Relaxed structures from a DFT study of these cases:
- Mo in place of one Ir atom 0.3 Å below the Al/Ir-terminated IrAl(110) surface
- Mo in place of one Ir atom 2.3 Å below the Al/Ir-terminated IrAl(110) surface
- Mo in place of one Ir atom 4.4 Å below the Al/Ir-terminated IrAl(110) surface

They can include metastable forms, forms that only their symmetry keeps from distorting, and reference structures, such as a clean host or a free molecule. Many lattices were held, and may come from another functional. Learned potentials proposed many of the starting structures, and made any amorphous part.

A slab (24 Al, 23 Ir and 1 Mo atoms), relaxed in rev-vdW-DF2 with the first 16 atoms held:
48
Lattice="7.3646 0 0 -2.4549 6.9434 0 0 0 24.1" pbc="T T F"
Al 3.682 0 5.5
Ir 6.137 0.868 5.5
Al 1.227 1.736 5.5
Ir 3.682 2.604 5.5
Al -1.227 3.472 5.5
Ir 1.227 4.34 5.5
Al 3.682 5.207 5.5
Ir -1.227 6.075 5.5
Al 0 0 7.626
Ir 2.455 0.868 7.626
Al 4.91 1.736 7.626
Ir 0 2.604 7.626
Al 2.455 3.472 7.626
Ir 4.91 4.34 7.626
Al 0 5.207 7.626
Ir 2.455 6.075 7.626
Al 3.679 0.004 9.742
Al 1.233 1.733 9.742
Al -1.219 3.467 9.725
Al 3.675 5.214 9.725
Ir 6.138 0.869 9.756
Ir 3.683 2.604 9.754
Ir 1.228 4.34 9.756
Ir -1.226 6.077 9.754
Ir 4.911 4.341 11.823
Al 0.011 0.007 11.902
Ir 2.457 0.869 11.885
Al 4.902 1.732 11.902
Ir 0.004 2.604 11.853
Al 2.455 3.463 11.902
Al 0.003 5.22 11.902
Ir 2.455 6.078 11.853
Al 6.106 3.497 13.943
Al 3.717 5.186 13.943
Ir 6.14 0.87 13.957
Ir 3.69 2.613 13.984
Ir 1.23 4.342 13.957
Ir -1.23 6.071 13.984
Al 1.211 1.752 14.066
Al 1.249 6.932 14.066
Ir 2.457 0.87 16.044
Ir -0.239 2.775 16.016
Ir 2.698 5.906 16.016
Mo 4.911 4.341 16.196
Al 0.036 0.186 16.333
Al 4.878 1.552 16.332
Al 2.293 3.38 16.332
Al 0.164 5.303 16.332

A slab (24 Al, 23 Ir and 1 Mo atoms), relaxed in rev-vdW-DF2 with the first 16 atoms held:
48
Lattice="7.3646 0 0 -2.4549 6.9434 0 0 0 24.1" pbc="T T F"
Al 3.682 0 5.5
Ir 6.137 0.868 5.5
Al 1.227 1.736 5.5
Ir 3.682 2.604 5.5
Al -1.227 3.472 5.5
Ir 1.227 4.34 5.5
Al 3.682 5.207 5.5
Ir -1.227 6.075 5.5
Al 0 0 7.626
Ir 2.455 0.868 7.626
Al 4.91 1.736 7.626
Ir 0 2.604 7.626
Al 2.455 3.472 7.626
Ir 4.91 4.34 7.626
Al 0 5.207 7.626
Ir 2.455 6.075 7.626
Al 1.225 1.738 9.737
Al 6.131 3.48 9.738
Al 3.693 5.205 9.738
Al 1.23 6.942 9.737
Ir 6.135 0.873 9.751
Ir 3.684 2.606 9.752
Ir 1.233 4.339 9.751
Ir -1.227 6.076 9.755
Ir -0.011 2.621 11.834
Ir 2.475 6.07 11.834
Al 0.009 0.003 11.891
Ir 2.464 0.881 11.851
Al 4.891 1.75 11.914
Al 2.475 3.459 11.914
Ir 4.908 4.337 11.904
Al 0 5.217 11.891
Ir 6.138 0.897 13.929
Ir 1.254 4.35 13.93
Al 1.134 1.745 13.963
Ir -1.205 6.107 13.983
Al 1.267 6.859 13.963
Al -1.206 3.49 14.071
Al 3.693 5.233 14.071
Mo 3.624 2.521 14.22
Ir 2.592 1.062 15.963
Ir 0.111 2.651 16.059
Ir 4.979 4.438 16.075
Ir 2.463 6.197 16.059
Al 0.026 0.077 16.255
Al 0.063 5.258 16.254
Al 5.114 1.82 16.471
Al 2.466 3.692 16.471

A slab (24 Al, 23 Ir and 1 Mo atoms), relaxed in rev-vdW-DF2 with the first 16 atoms held:
48
Lattice="7.3646 0 0 -2.4549 6.9434 0 0 0 24.1" pbc="T T F"
Al 3.682 0 5.5
Ir 6.137 0.868 5.5
Al 1.227 1.736 5.5
Ir 3.682 2.604 5.5
Al -1.227 3.472 5.5
Ir 1.227 4.34 5.5
Al 3.682 5.207 5.5
Ir -1.227 6.075 5.5
Al 0 0 7.626
Ir 2.455 0.868 7.626
Al 4.91 1.736 7.626
Ir 0 2.604 7.626
Al 2.455 3.472 7.626
Ir 4.91 4.34 7.626
Al 0 5.207 7.626
Ir 2.455 6.075 7.626
Ir 6.137 0.868 9.74
Ir 3.694 2.621 9.727
Ir 1.227 4.34 9.74
Ir -1.239 6.058 9.727
Al 3.676 0.004 9.762
Al 1.233 1.732 9.762
Al 6.133 3.475 9.754
Al 3.687 5.204 9.754
Al 0.005 -0.001 11.899
Mo 2.455 0.868 11.901
Al 4.905 1.737 11.9
Ir -0.025 2.622 11.869
Al 2.458 3.468 11.899
Ir 4.91 4.34 11.884
Al -0.002 5.212 11.899
Ir 2.481 6.058 11.868
Ir 6.138 0.87 13.978
Ir 3.701 2.63 13.996
Ir 1.228 4.341 13.978
Ir -1.244 6.052 13.996
Al 3.68 0.003 14.062
Al 1.232 1.735 14.062
Al 6.134 3.476 14.052
Al 3.687 5.206 14.052
Ir 2.457 0.87 16.081
Ir -0.016 2.618 16.055
Ir 4.911 4.341 16.096
Ir 2.474 6.065 16.055
Al 0.005 0.011 16.281
Al 4.908 1.729 16.281
Al 2.449 3.467 16.281
Al 0.008 5.216 16.28
